Relaxed surfaces of SnAuO4 (Cmmm)

Miller indices refer to the conventional cell with roughly a = 6.6 Å, b = 6.9 Å, c = 3.2 Å. A slab's termination, or an adsorbate's site, needn't be the most stable one. Unless it was free, the lattice is the bulk crystal's, which may come from another functional.

A (010) slab (5 Au, 20 O and 5 Sn atoms), relaxed in r2SCAN:
30
Lattice="3.3592 0 0 0 6.5879 0 0 0 29.7993" pbc="T T F"
O 1.68 0 7.091
O 0 2.097 8.014
Au 1.68 3.294 8.001
O 0 4.491 8.014
Sn 0 0 8.164
O 1.68 0 9.587
O 1.68 3.294 10.461
Au 1.68 0 11.576
O 0 1.207 11.593
Sn 0 3.294 11.591
O 0 5.381 11.593
O 1.68 3.294 12.916
O 1.68 0 13.637
Sn 0 0 14.9
O 0 2.065 14.9
Au 1.68 3.294 14.9
O 0 4.523 14.9
O 1.68 0 16.163
O 1.68 3.294 16.884
Au 1.68 0 18.223
O 0 1.207 18.206
Sn 0 3.294 18.209
O 0 5.381 18.206
O 1.68 3.294 19.339
O 1.68 0 20.212
Sn 0 0 21.635
O 0 2.097 21.786
Au 1.68 3.294 21.798
O 0 4.491 21.786
O 1.68 0 22.708
